Relaxed structures from a DFT study of interstitial H near the interface of SiO2 on Si(110)

They can include metastable forms and reference structures, such as a clean host or a free molecule. Learned potentials proposed many of the starting structures, and made any amorphous part.

A periodic cell (H7O73Si152, net moment 1 μB), relaxed in r2SCAN:
232
Lattice="10.8886 0 0 0 11.5491 0 -0.1241 0.8352 31.0585" pbc="T T T"
Si 1.519 4.1 0.528
Si 1.496 0.32 0.603
Si 7.919 2.162 0.616
Si 7.954 6.08 0.625
Si 2.861 6.053 0.671
Si 1.43 7.902 0.669
Si 2.717 9.872 0.699
Si 6.627 0.209 0.833
Si 2.903 2.203 0.759
Si 6.661 4.135 0.837
Si 8.069 9.928 0.802
Si 6.688 8.037 0.853
Si 9.493 2.204 2.419
Si 0.021 4.119 2.426
Si 9.508 6.041 2.44
Si 0.004 0.302 2.482
Si 10.872 7.96 2.544
Si 9.535 9.912 2.617
Si 4.059 6.045 2.691
Si 3.983 9.886 2.687
Si 5.335 0.252 2.757
Si 4.04 2.209 2.785
Si 5.387 4.122 2.772
Si 5.374 7.996 2.767
Si 8.168 2.199 4.431
Si 8.172 6.044 4.447
Si 1.277 0.284 4.5
Si 1.271 4.13 4.469
Si 2.638 6.047 4.549
Si 1.28 7.966 4.526
Si 8.165 9.903 4.548
Si 6.801 0.274 4.571
Si 2.619 2.209 4.611
Si 6.818 4.124 4.589
Si 6.813 7.973 4.593
Si 2.619 9.899 4.571
Si 10.833 0.278 6.448
Si 9.477 2.199 6.398
Si 10.828 4.129 6.42
Si 9.473 6.053 6.422
Si 5.399 0.279 6.469
Si 4.033 2.207 6.489
Si 5.408 4.126 6.479
Si 4.036 6.047 6.454
Si 5.404 7.973 6.484
Si 10.832 7.971 6.464
Si 4.032 9.9 6.463
Si 9.484 9.9 6.485
Si 8.104 2.201 8.321
Si 1.318 0.277 8.375
Si 6.742 0.277 8.394
Si 2.675 2.205 8.405
Si 1.311 4.129 8.353
Si 6.746 4.126 8.403
Si 2.678 6.051 8.38
Si 8.101 6.053 8.352
Si 1.316 7.974 8.384
Si 6.741 7.977 8.418
Si 2.678 9.899 8.397
Si 8.102 9.903 8.393
Si 9.47 2.202 10.233
Si 10.834 0.278 10.298
Si 4.025 2.203 10.331
Si 5.385 4.131 10.327
Si 10.83 4.13 10.276
Si 4.022 6.054 10.316
Si 9.465 6.054 10.272
Si 5.384 7.979 10.348
Si 10.826 7.976 10.304
Si 4.019 9.9 10.338
Si 9.473 9.902 10.303
Si 5.382 11.823 10.319
Si 8.099 2.202 12.145
Si 2.649 2.204 12.242
Si 1.292 4.132 12.216
Si 6.75 4.135 12.24
Si 2.644 6.067 12.227
Si 8.109 6.06 12.202
Si 1.279 7.98 12.244
Si 8.124 9.901 12.232
Si 1.292 11.826 12.245
Si 6.752 11.815 12.228
Si 6.751 7.988 12.274
Si 2.643 9.893 12.262
Si 9.466 2.202 14.031
Si 4.042 2.193 14.137
Si 5.354 4.149 14.146
Si 10.824 4.128 14.145
Si 4.023 6.096 14.135
Si 9.472 6.065 14.121
Si 5.351 11.8 14.125
Si -0.05 7.981 14.202
Si 5.39 8.001 14.213
Si 3.978 9.888 14.209
Si 9.475 9.901 14.165
Si 10.827 11.831 14.183
Si 7.876 2.206 15.714
Si 1.425 4.115 15.98
Si 8.085 6.052 16.011
Si 6.688 11.803 16.037
Si 2.743 2.177 16.08
Si 6.69 4.161 16.065
Si 2.689 6.076 16.063
Si 8.082 9.922 16.058
Si 1.298 11.862 16.126
Si 1.271 7.975 16.178
Si 6.723 7.997 16.181
Si 2.644 9.903 16.189
H 9.346 2.228 16.735
Si 9.502 5.948 17.858
Si 4.082 2.187 18.031
Si 0.261 4.263 17.96
Si 4.03 6.034 18.001
Si 9.405 9.981 17.981
Si 5.42 11.804 18.017
Si 5.405 4.123 18.057
Si 5.322 7.957 18.134
Si 10.678 7.982 18.056
Si 0.007 11.796 18.117
Si 9.892 2.356 18.198
Si 3.995 9.957 18.168
O 8.518 2.773 19.004
H 3.177 2.178 19.219
O 8.555 5.522 19.151
O 1.173 4.46 19.319
O 6.404 11.72 19.337
O 6.34 4.129 19.43
O 3.172 6.135 19.41
O 8.502 10.093 19.36
O 0.958 11.534 19.424
O 6.109 7.687 19.579
O 3.188 10.187 19.604
Si 7.932 4.126 19.699
Si 2.003 5.453 20.285
Si 7.404 10.856 20.262
Si 0.284 7.952 20.354
Si 1.844 10.617 20.414
O 1.047 6.61 20.875
O 1.076 9.272 20.858
H 9.835 7.975 20.975
Si 6.111 8.181 21.113
O 6.641 9.713 21.116
O 8.347 4.044 21.24
O 8.078 11.901 21.296
O 2.595 4.608 21.51
O 4.633 8.194 21.792
O 2.055 11.465 21.76
O 6.999 7.195 22.066
O 3.117 2.145 22.367
O 5.009 3.988 22.396
Si 3.411 3.723 22.555
Si 8.779 4.566 22.694
Si 7.725 0.82 22.805
O 6.615 1.984 22.841
O 9.207 6.136 22.75
Si 2.144 0.997 22.956
O 10.031 3.71 23.224
Si 8.124 7.242 23.249
O 0.752 1.672 23.436
Si 6.129 3.405 23.421
Si 4.466 8.325 23.399
O 8.451 8.834 23.434
O 9.072 1.275 23.541
O 7.435 4.345 23.589
O 7.074 11.137 23.585
O 3.239 9.288 23.775
Si 10.252 2.282 23.962
O 4.13 6.854 24.012
O 5.853 8.9 24.025
O 2.983 4.062 24.088
Si 7.266 9.676 24.198
O 2.759 11.802 24.263
H 0.398 9.264 24.558
O 0.822 10.125 24.579
O 7.849 6.814 24.808
Si 2.421 10.29 24.753
O 5.396 3.299 24.872
Si 3.938 3.809 25.381
Si 3.621 6.7 25.547
O 10.142 2.527 25.568
O 2.015 6.953 25.634
O 7.621 9.875 25.763
O 10.295 7.153 25.908
O 9.091 4.872 26.123
O 4.026 5.245 26.134
Si 8.819 6.465 26.063
H 6.75 12.235 26.247
O 3.294 2.682 26.325
O 2.861 10.032 26.295
O 4.378 7.859 26.366
Si 9.473 3.426 26.738
Si 0.812 7.024 26.711
Si 6.799 10.87 26.767
O 5.316 10.294 26.932
Si 4.08 9.292 27.06
O 8.129 2.791 27.396
O 8.127 7.029 27.407
O 1.373 1.297 27.564
Si 2.652 2.265 27.736
O 0.881 5.735 27.655
O 1.023 8.287 27.683
O 10.479 3.565 28.003
O 7.481 10.851 28.232
O 9.864 12.014 28.339
O 2.177 3.612 28.508
O 9.691 9.411 28.493
O 3.728 1.457 28.638
Si 0.795 4.448 28.606
O 3.865 8.918 28.622
O 7.355 4.946 28.688
Si 0.541 12.113 28.739
O 5.919 2.821 28.837
Si 7.439 3.347 28.756
Si 7.404 6.545 28.765
O 5.899 7.145 28.849
Si 0.365 9.169 28.847
O 1.116 10.605 28.911
Si 8.936 10.792 28.883
Si 4.756 8 29.623
Si 4.802 2.041 29.694
O 8.289 2.913 30.079
O 0.553 4.868 30.149
O 8.284 6.973 30.072
O 0.67 1.326 30.165
O 0.475 8.499 30.311
O 3.751 7.006 30.418
O 5.529 0.877 30.547
O 8.856 10.877 30.49
O 5.514 8.998 30.64
H 3.535 10.703 30.616
O 4.011 3.026 30.706
H 5.579 5.033 30.763

A periodic cell (H7O73Si152, charge -1), relaxed in r2SCAN:
232
Lattice="10.8886 0 0 0 11.5491 0 -0.1241 0.8352 31.0585" pbc="T T T"
Si 1.522 4.099 0.524
Si 1.506 0.32 0.607
Si 7.927 2.159 0.625
Si 7.961 6.083 0.627
Si 2.867 6.048 0.676
Si 1.44 7.901 0.659
Si 2.728 9.871 0.7
Si 6.629 0.209 0.831
Si 2.909 2.204 0.763
Si 6.672 4.134 0.84
Si 6.69 8.037 0.85
Si 8.074 9.928 0.799
Si 9.503 2.2 2.429
Si 0.03 4.116 2.426
Si 9.519 6.04 2.44
Si 0.015 0.298 2.484
Si -0.005 7.959 2.538
Si 9.542 9.909 2.614
Si 4.069 6.042 2.693
Si 3.993 9.884 2.689
Si 5.346 0.25 2.76
Si 4.051 2.208 2.785
Si 5.401 4.121 2.775
Si 5.384 7.994 2.767
Si 8.184 2.195 4.446
Si 8.188 6.042 4.45
Si 1.29 0.281 4.501
Si 1.284 4.127 4.469
Si 1.294 7.963 4.523
Si 6.815 0.27 4.574
Si 2.634 2.206 4.614
Si 6.833 4.121 4.592
Si 2.652 6.044 4.552
Si 6.826 7.97 4.593
Si 2.634 9.896 4.575
Si 8.18 9.899 4.551
Si 9.493 2.195 6.416
Si 10.846 4.125 6.423
Si 9.491 6.049 6.424
Si 5.42 0.275 6.476
Si 10.852 0.274 6.452
Si 4.052 2.202 6.492
Si 5.428 4.122 6.484
Si 4.052 6.042 6.457
Si 5.421 7.969 6.486
Si 10.851 7.967 6.466
Si 4.05 9.897 6.467
Si 9.501 9.897 6.488
Si 1.338 0.273 8.377
Si 6.763 0.274 8.403
Si 2.697 2.2 8.408
Si 8.129 2.197 8.352
Si 1.33 4.122 8.356
Si 6.767 4.121 8.409
Si 2.699 6.044 8.384
Si 8.124 6.049 8.357
Si 1.338 7.969 8.386
Si 6.761 7.971 8.419
Si 2.701 9.896 8.403
Si 8.124 9.897 8.399
Si 4.043 2.197 10.338
Si 9.491 2.195 10.277
Si -0.036 4.122 10.281
Si 5.41 4.122 10.333
Si 4.047 6.046 10.317
Si 9.494 6.048 10.276
Si -0.031 7.972 10.311
Si 5.409 7.972 10.349
Si 4.046 9.895 10.343
Si 9.5 9.897 10.308
Si -0.03 11.823 10.303
Si 5.408 11.821 10.33
Si 2.66 2.195 12.244
Si 8.152 2.193 12.218
Si 1.306 4.128 12.224
Si 6.783 4.118 12.24
Si 8.141 6.048 12.206
Si 2.674 6.053 12.227
Si 8.152 9.897 12.236
Si 6.785 11.816 12.235
Si 1.313 7.974 12.255
Si 6.789 7.979 12.264
Si 2.678 9.894 12.269
Si 1.306 11.812 12.253
Si 4.054 2.184 14.135
Si 5.381 4.128 14.138
Si 4.068 6.084 14.124
Si 9.492 6.054 14.132
Si 5.393 11.812 14.136
Si 9.493 2.186 14.163
Si -0.041 4.113 14.16
Si -0.031 7.972 14.204
Si 5.423 7.994 14.193
Si 4.035 9.887 14.206
Si 9.494 9.893 14.173
Si -0.032 11.818 14.199
Si 8.107 2.204 16.042
Si 1.457 4.11 15.98
Si 6.729 4.108 16.047
Si 8.066 6.046 16.002
Si 2.722 6.06 16.031
Si 2.754 2.163 16.078
Si 8.07 9.918 16.054
Si 1.321 11.845 16.138
Si 6.731 11.847 16.056
Si 1.316 7.965 16.16
Si 6.709 7.993 16.182
Si 2.682 9.895 16.159
H 10.657 2.11 16.343
Si 9.726 2.332 17.757
Si 9.517 5.948 17.818
Si 0.196 4.212 17.889
Si 9.433 9.987 17.943
Si 4.107 2.187 18.02
Si 5.449 4.113 18.033
Si 4.03 5.995 17.98
Si 10.681 7.981 18.002
Si 5.425 11.789 18.015
Si 5.289 7.944 18.146
Si -0.031 11.843 18.054
Si 3.973 9.958 18.163
O 8.668 2.772 19.045
O 8.608 5.527 19.14
H 3.192 2.191 19.203
O 1.005 4.378 19.338
O 3.087 6.005 19.335
O 8.53 10.096 19.334
O 6.406 11.704 19.342
O 6.41 4.113 19.382
O 3.076 10.233 19.544
O 0.813 11.596 19.461
O 6.115 7.669 19.574
Si 8.012 4.1 19.662
Si 1.907 5.377 20.231
Si 7.434 10.849 20.238
Si 0.254 7.932 20.296
Si 1.738 10.644 20.375
O 1.028 6.596 20.827
O 1.005 9.275 20.833
H 9.804 7.934 20.921
Si 6.133 8.179 21.097
O 6.683 9.7 21.105
O 8.328 4.078 21.237
O 8.098 11.885 21.291
O 2.522 4.559 21.476
O 4.651 8.212 21.775
O 1.973 11.439 21.763
O 6.999 7.196 22.075
O 3.095 2.117 22.354
O 4.97 3.978 22.354
Si 3.371 3.704 22.515
Si 8.758 4.58 22.684
Si 7.715 0.824 22.779
O 6.609 1.993 22.795
O 9.209 6.144 22.775
Si 2.108 0.983 22.94
O 10 3.717 23.235
Si 8.125 7.253 23.253
O 0.725 1.668 23.44
Si 6.107 3.41 23.371
Si 4.477 8.332 23.379
O 8.452 8.848 23.432
O 9.048 1.274 23.552
O 7.401 4.361 23.57
O 7.053 11.15 23.573
O 3.252 9.298 23.752
H 0.438 9.621 23.891
Si 10.227 2.288 23.958
O 4.136 6.862 23.992
O 5.853 8.906 24.029
O 2.958 4.053 24.055
Si 7.263 9.693 24.186
O 2.719 11.784 24.248
O 0.839 9.924 24.709
Si 2.422 10.266 24.749
O 5.373 3.281 24.824
O 7.832 6.831 24.813
Si 3.924 3.8 25.339
Si 3.615 6.693 25.521
O 10.132 2.527 25.569
O 2.012 6.932 25.609
O 7.624 9.9 25.751
O 10.281 7.134 25.908
O 9.053 4.868 26.119
O 4.027 5.235 26.095
Si 8.805 6.465 26.059
O 3.288 2.682 26.302
O 2.881 10.052 26.291
H 6.711 12.24 26.259
O 4.36 7.848 26.36
Si 9.467 3.432 26.734
Si 0.809 7.042 26.68
Si 6.797 10.871 26.767
O 5.332 10.261 26.959
Si 4.078 9.28 27.058
O 8.137 2.783 27.41
O 8.118 7.032 27.408
O 1.377 1.308 27.563
Si 2.657 2.28 27.72
O 0.889 5.767 27.656
O 1.034 8.305 27.654
O 10.483 3.59 27.99
O 7.495 10.862 28.227
O 9.875 12.02 28.344
O 2.184 3.63 28.487
O 9.703 9.416 28.492
O 3.736 1.475 28.625
Si 0.804 4.472 28.59
O 3.856 8.902 28.621
O 7.374 4.945 28.702
Si 0.553 12.118 28.738
O 5.929 2.83 28.848
Si 7.453 3.346 28.767
Si 7.408 6.545 28.767
Si 0.381 9.173 28.829
O 5.898 7.133 28.852
O 1.129 10.611 28.904
Si 8.947 10.796 28.88
Si 4.755 7.992 29.622
Si 4.804 2.049 29.692
O 8.302 2.908 30.09
O 0.565 4.872 30.141
O 8.287 6.983 30.072
O 0.684 1.328 30.166
O 0.501 8.498 30.292
O 3.757 6.996 30.423
O 5.526 0.883 30.547
O 8.861 10.877 30.487
O 5.516 8.993 30.635
H 3.543 10.707 30.615
O 4.009 3.032 30.702
H 5.59 5.03 30.766

A periodic cell (H7O73Si152, charge +1), relaxed in HSE06:
232
Lattice="10.8886 0 0 0 11.5491 0 -0.1241 0.8352 31.0585" pbc="T T T"
Si 1.527 4.091 0.543
Si 1.508 0.311 0.632
Si 7.926 2.162 0.646
Si 7.957 6.082 0.649
Si 2.867 6.044 0.685
Si 1.44 7.896 0.683
Si 2.727 9.864 0.726
Si 6.624 0.215 0.848
Si 2.909 2.197 0.784
Si 8.059 9.928 0.812
Si 6.673 4.134 0.864
Si 6.683 8.033 0.867
Si 9.504 2.199 2.445
Si 0.027 4.115 2.437
Si 0.01 0.296 2.5
Si 9.519 6.038 2.455
Si -0.009 7.956 2.555
Si 9.541 9.907 2.619
Si 4.07 6.039 2.703
Si 3.994 9.882 2.709
Si 5.343 0.248 2.776
Si 4.057 2.207 2.801
Si 5.4 4.12 2.794
Si 5.378 7.992 2.783
Si 1.292 0.28 4.507
Si 8.183 2.194 4.453
Si 1.285 4.126 4.472
Si 8.187 6.041 4.457
Si 1.296 7.962 4.53
Si 6.82 0.268 4.578
Si 2.631 2.205 4.619
Si 6.838 4.12 4.602
Si 2.649 6.042 4.555
Si 6.83 7.968 4.599
Si 2.63 9.896 4.585
Si 8.18 9.897 4.552
Si 10.851 0.273 6.45
Si 9.498 2.194 6.416
Si 10.845 4.125 6.419
Si 9.495 6.049 6.422
Si 5.42 0.275 6.471
Si 4.056 2.202 6.487
Si 5.427 4.121 6.483
Si 4.056 6.042 6.451
Si 5.421 7.968 6.483
Si 10.851 7.967 6.466
Si 4.054 9.896 6.466
Si 9.505 9.895 6.483
Si 8.129 2.197 8.343
Si 1.336 4.123 8.342
Si 8.124 6.05 8.346
Si 1.344 0.272 8.365
Si 6.769 0.273 8.39
Si 2.697 2.2 8.397
Si 6.773 4.122 8.399
Si 2.701 6.045 8.372
Si 1.345 7.969 8.376
Si 6.765 7.972 8.409
Si 2.703 9.896 8.395
Si 8.125 9.896 8.387
Si 4.051 2.197 10.317
Si 9.501 2.195 10.26
Si -0.036 4.127 10.259
Si 5.411 4.122 10.314
Si 4.055 6.048 10.298
Si 9.496 6.052 10.259
Si -0.026 7.971 10.295
Si 5.413 7.974 10.335
Si 4.054 9.896 10.327
Si 9.506 9.895 10.289
Si -0.029 11.82 10.282
Si 5.411 11.822 10.308
Si 2.666 2.195 12.216
Si 8.14 2.196 12.185
Si 1.321 4.13 12.186
Si 6.785 4.124 12.218
Si 2.686 6.053 12.206
Si 8.14 6.055 12.184
Si 1.325 7.973 12.231
Si 6.789 7.989 12.25
Si 2.684 9.893 12.247
Si 8.159 9.898 12.214
Si 1.321 11.812 12.214
Si 6.787 11.81 12.211
Si 4.053 2.177 14.108
Si 9.524 2.184 14.09
Si -0.033 4.131 14.113
Si 5.391 4.111 14.115
Si 4.096 6.085 14.089
Si 9.497 6.066 14.1
Si -0.029 11.805 14.145
Si 5.391 11.807 14.102
Si -0.018 7.975 14.172
Si 5.423 8.005 14.177
Si 4.018 9.894 14.194
Si 9.494 9.883 14.152
Si 1.543 4.15 15.872
Si 8.045 6.05 15.943
Si 8.105 2.173 15.951
Si 6.745 4.102 16.024
Si 2.775 6.111 16.006
Si 8.07 9.888 16.031
Si 6.727 11.805 16.019
Si 2.777 2.16 16.069
Si 1.307 7.974 16.135
Si 1.32 11.847 16.079
Si 6.684 7.987 16.174
Si 2.678 9.904 16.166
H 10.719 2.945 17.599
Si 0.319 4.461 17.776
Si 9.438 5.976 17.779
Si 9.426 2.051 17.882
Si 9.388 9.892 17.948
Si 4.124 2.171 18.011
Si 5.464 4.092 17.997
Si 4.06 5.984 17.97
Si 10.702 7.936 17.998
Si -0.039 11.702 18.013
Si 5.452 11.78 17.992
Si 5.291 7.942 18.162
Si 3.98 9.968 18.168
O 8.753 2.834 19.116
O 8.592 5.539 19.115
H 3.223 2.189 19.199
O 1.009 4.422 19.249
O 6.431 4.061 19.34
O 3.122 5.947 19.319
O 6.484 11.708 19.271
O 8.544 10.062 19.353
O 0.85 11.604 19.379
O 3.108 10.283 19.54
O 6.093 7.669 19.588
Si 7.995 4.155 19.704
Si 1.938 5.358 20.228
Si 7.437 10.835 20.244
Si 0.276 7.913 20.301
Si 1.752 10.663 20.356
O 1.024 9.277 20.729
O 1.07 6.585 20.801
H 9.835 7.905 20.929
Si 6.107 8.181 21.121
O 6.635 9.71 21.07
O 8.322 4.126 21.248
O 8.088 11.886 21.278
O 2.494 4.484 21.438
O 1.921 11.468 21.725
O 4.629 8.206 21.786
O 6.996 7.21 22.077
O 4.942 3.949 22.332
O 3.073 2.085 22.35
Si 3.351 3.664 22.517
Si 8.729 4.597 22.725
Si 7.705 0.821 22.78
O 6.619 2.006 22.768
O 9.185 6.156 22.787
Si 2.064 0.972 22.944
O 9.954 3.707 23.244
Si 8.105 7.266 23.281
O 0.699 1.689 23.426
Si 6.077 3.4 23.365
Si 4.447 8.332 23.395
O 8.42 8.858 23.438
O 9.035 1.26 23.547
O 7.017 11.148 23.539
O 7.35 4.379 23.559
O 3.219 9.291 23.753
Si 10.201 2.281 23.974
O 2.937 4.038 24.04
O 4.102 6.864 23.998
O 5.833 8.905 24.017
Si 7.233 9.705 24.189
O 2.678 11.768 24.235
O 0.797 10.062 24.602
H 0.362 9.219 24.726
O 5.337 3.258 24.804
O 7.845 6.838 24.837
Si 2.391 10.258 24.755
Si 3.895 3.787 25.335
Si 3.606 6.691 25.535
O 10.104 2.525 25.575
O 2.005 6.946 25.649
O 7.602 9.932 25.739
O 10.294 7.146 25.931
O 9.07 4.874 26.127
O 4.008 5.222 26.076
Si 8.815 6.469 26.088
H 6.683 0.71 26.273
O 3.258 2.675 26.296
O 2.878 10.011 26.281
O 4.373 7.835 26.361
Si 0.811 7.026 26.734
Si 9.463 3.435 26.753
Si 6.781 10.89 26.775
O 5.321 10.266 26.953
Si 4.085 9.266 27.062
O 8.134 2.8 27.433
O 8.131 7.029 27.434
O 1.386 1.292 27.596
Si 2.658 2.271 27.73
O 0.888 5.755 27.694
O 1.015 8.3 27.688
O 10.49 3.583 27.993
O 7.499 10.867 28.218
O 9.881 12.016 28.372
O 2.187 3.622 28.491
O 9.698 9.419 28.52
O 3.759 1.489 28.62
Si 0.807 4.451 28.614
O 3.871 8.889 28.621
O 7.381 4.951 28.727
Si 7.456 3.357 28.797
Si 7.414 6.547 28.794
Si 0.557 12.108 28.769
O 5.936 2.844 28.881
O 5.906 7.132 28.872
Si 0.37 9.172 28.867
O 1.127 10.602 28.937
Si 8.94 10.799 28.894
Si 4.759 7.986 29.636
Si 4.806 2.058 29.708
O 8.304 2.921 30.118
O 8.286 6.981 30.102
O 0.69 1.315 30.196
O 0.573 4.845 30.164
O 0.492 8.499 30.326
O 3.754 6.997 30.435
O 8.828 10.877 30.496
O 5.522 0.894 30.569
H 3.549 10.7 30.647
O 3.997 3.026 30.717
O 5.511 8.981 30.657
H 5.584 5.025 30.796

A periodic cell (H7O73Si152, net moment 1 μB), relaxed in HSE06:
232
Lattice="10.8886 0 0 0 11.5491 0 -0.1241 0.8352 31.0585" pbc="T T T"
Si 1.522 4.096 0.542
Si 1.505 0.316 0.634
Si 7.921 2.167 0.644
Si 7.952 6.082 0.641
Si 2.862 6.051 0.684
Si 1.433 7.902 0.689
Si 2.722 9.868 0.731
Si 2.907 2.202 0.784
Si 8.058 9.932 0.815
Si 6.623 0.218 0.856
Si 6.663 4.138 0.862
Si 6.683 8.036 0.869
Si 9.496 2.205 2.439
Si 0.021 4.12 2.437
Si 0.003 0.302 2.501
Si 9.509 6.042 2.453
Si 10.87 7.96 2.557
Si 9.535 9.912 2.624
Si 4.061 6.044 2.705
Si 3.987 9.886 2.713
Si 5.335 0.253 2.779
Si 4.046 2.212 2.805
Si 5.39 4.126 2.793
Si 5.373 7.995 2.783
Si 8.17 2.201 4.444
Si 1.279 0.285 4.512
Si 1.272 4.133 4.477
Si 8.175 6.045 4.457
Si 1.281 7.967 4.534
Si 6.806 0.275 4.584
Si 2.618 2.211 4.622
Si 6.823 4.126 4.604
Si 2.637 6.049 4.558
Si 6.817 7.973 4.603
Si 2.618 9.899 4.588
Si 8.168 9.904 4.555
Si 9.481 2.201 6.403
Si 10.83 4.131 6.425
Si 9.477 6.054 6.427
Si 5.401 0.281 6.476
Si 10.835 0.279 6.454
Si 4.036 2.208 6.494
Si 5.409 4.128 6.486
Si 4.039 6.049 6.457
Si 5.406 7.974 6.489
Si 10.834 7.973 6.47
Si 4.036 9.901 6.471
Si 9.488 9.902 6.489
Si 8.105 2.203 8.319
Si 1.323 0.278 8.375
Si 6.745 0.279 8.396
Si 2.678 2.207 8.406
Si 1.316 4.131 8.352
Si 6.749 4.128 8.404
Si 2.681 6.053 8.38
Si 8.102 6.054 8.35
Si 1.321 7.976 8.384
Si 6.745 7.979 8.419
Si 2.682 9.901 8.399
Si 8.103 9.905 8.392
Si 9.474 2.204 10.225
Si 10.837 0.281 10.292
Si 4.03 2.205 10.327
Si 5.388 4.133 10.325
Si 10.833 4.132 10.27
Si 4.027 6.056 10.311
Si 9.469 6.055 10.265
Si 5.388 7.981 10.346
Si 10.827 7.978 10.296
Si 4.025 9.902 10.335
Si 9.478 9.905 10.297
Si 5.386 11.825 10.318
Si 8.105 2.204 12.134
Si 2.652 2.205 12.232
Si 1.296 4.134 12.207
Si 6.757 4.136 12.232
Si 2.644 6.07 12.214
Si 8.113 6.061 12.19
Si 1.281 7.981 12.231
Si 8.128 9.903 12.223
Si 1.296 11.827 12.234
Si 6.759 11.817 12.223
Si 6.757 7.99 12.267
Si 2.644 9.893 12.251
Si 9.479 2.202 14.011
Si 4.051 2.193 14.118
Si 10.83 4.131 14.134
Si 5.353 4.154 14.126
Si 4.027 6.101 14.115
Si 9.477 6.068 14.103
Si 5.353 11.797 14.111
Si -0.045 7.983 14.186
Si 5.394 8.004 14.201
Si 3.979 9.887 14.192
Si 9.479 9.9 14.152
Si -0.056 11.829 14.168
Si 7.833 2.204 15.628
Si 1.44 4.117 15.96
Si 6.695 4.169 16.034
Si 2.696 6.08 16.042
Si 8.085 6.058 15.986
Si 8.083 9.919 16.043
Si 6.687 11.793 16.02
Si 2.752 2.176 16.056
Si 1.308 11.862 16.102
Si 1.273 7.975 16.16
Si 6.72 7.997 16.172
Si 2.645 9.902 16.168
H 9.379 2.251 16.678
Si 9.506 5.947 17.824
Si 0.268 4.267 17.933
Si 4.096 2.186 17.999
Si 5.421 4.117 18.021
Si 4.038 6.021 17.979
Si 10.672 7.982 18.028
Si 9.411 9.988 17.962
Si 5.422 11.798 17.998
Si 9.888 2.362 18.129
Si 5.312 7.955 18.128
Si 3.987 9.96 18.15
Si 0.012 11.802 18.087
O 8.545 2.771 18.979
O 8.566 5.513 19.114
H 3.194 2.189 19.187
O 1.149 4.454 19.311
O 8.517 10.116 19.342
O 6.401 11.707 19.318
O 6.358 4.117 19.388
O 3.181 6.083 19.384
O 0.95 11.562 19.405
O 6.091 7.69 19.575
O 3.171 10.207 19.575
Si 7.948 4.12 19.665
Si 7.408 10.858 20.245
Si 1.998 5.44 20.265
Si 0.286 7.95 20.321
Si 1.828 10.632 20.387
O 1.069 6.623 20.837
O 1.06 9.283 20.808
H 9.844 7.959 20.953
Si 6.115 8.184 21.108
O 6.657 9.707 21.094
O 8.353 4.046 21.207
O 8.064 11.905 21.286
O 2.568 4.602 21.504
O 2.022 11.46 21.747
O 4.644 8.206 21.796
O 7 7.2 22.061
O 3.066 2.139 22.349
O 4.976 3.956 22.375
Si 3.38 3.709 22.543
Si 8.756 4.56 22.67
O 9.193 6.125 22.739
Si 7.707 0.809 22.796
O 6.598 1.971 22.836
Si 2.105 0.988 22.945
O 9.991 3.693 23.219
Si 8.121 7.235 23.249
O 0.714 1.658 23.431
Si 6.104 3.393 23.398
Si 4.473 8.33 23.401
O 8.452 8.823 23.435
O 9.044 1.26 23.548
O 7.399 4.348 23.542
O 7.058 11.119 23.563
O 3.262 9.309 23.774
Si 10.22 2.272 23.962
O 4.108 6.867 24.01
O 5.865 8.879 24.032
O 2.969 4.048 24.078
Si 7.27 9.669 24.191
O 2.731 11.804 24.25
H 0.429 9.228 24.577
O 0.836 10.093 24.594
O 7.861 6.805 24.809
Si 2.431 10.292 24.754
O 5.382 3.296 24.853
Si 3.928 3.805 25.368
Si 3.608 6.7 25.544
O 10.116 2.525 25.566
O 2.006 6.949 25.65
O 7.633 9.89 25.748
O 10.292 7.139 25.933
O 9.075 4.866 26.133
O 4.019 5.242 26.111
Si 8.814 6.458 26.075
H 6.731 12.235 26.237
O 3.292 2.685 26.324
O 2.891 10.043 26.29
O 4.368 7.851 26.369
Si 9.47 3.426 26.747
Si 0.81 7.026 26.733
Si 6.81 10.872 26.759
O 5.341 10.27 26.942
Si 4.094 9.286 27.062
O 8.14 2.793 27.431
O 8.116 7.02 27.416
O 1.392 1.297 27.594
Si 2.665 2.274 27.741
O 0.89 5.753 27.692
O 1.016 8.298 27.691
O 10.496 3.576 27.991
O 7.507 10.868 28.213
O 9.886 12.017 28.371
O 2.187 3.622 28.503
O 9.7 9.421 28.523
O 3.752 1.481 28.64
Si 0.806 4.451 28.615
O 3.88 8.912 28.623
O 7.365 4.948 28.714
Si 7.453 3.353 28.789
Si 7.404 6.544 28.781
Si 0.562 12.111 28.766
O 5.935 2.832 28.876
O 5.899 7.136 28.867
Si 0.373 9.174 28.866
O 1.13 10.603 28.932
Si 8.944 10.802 28.895
Si 4.758 7.996 29.634
Si 4.807 2.054 29.715
O 8.299 2.926 30.113
O 8.277 6.975 30.09
O 0.692 1.316 30.193
O 0.567 4.848 30.162
O 0.491 8.505 30.327
O 3.747 7.013 30.431
O 8.825 10.885 30.497
O 5.523 0.892 30.574
H 3.541 10.701 30.65
O 4.002 3.029 30.722
O 5.515 8.987 30.654
H 5.579 5.029 30.791
